Relaxed surfaces of TiSnO3 (R-3)

Miller indices refer to the conventional cell with roughly a = 5.1 Å, c = 21.0 Å. A slab's termination, or an adsorbate's site, needn't be the most stable one. Unless it was free, the lattice is the bulk crystal's, which may come from another functional.

A (0001) slab (12 O, 4 Sn and 4 Ti atoms), relaxed in r2SCAN+rVV10:
20
Lattice="5.0615 0 0 -2.5307 4.3833 0 0 0 25.9425" pbc="T T F"
Sn 0 0 7.338
O -0.896 1.556 8.47
O 1.631 2.83 8.47
O -0.735 4.381 8.47
Ti 2.531 1.461 9.479
Ti 0 2.922 9.594
O 3.264 0.003 10.604
O 0.902 1.555 10.604
O 3.426 2.825 10.604
Sn 0 0 11.734
Sn 0 2.922 14.208
O 1.635 0.097 15.339
O 4.16 1.368 15.339
O 1.797 2.919 15.339
Ti 0 0 16.348
Ti 2.531 1.461 16.463
O 3.431 0.093 17.472
O 0.896 1.366 17.472
O 3.266 2.925 17.472
Sn 0 2.922 18.604
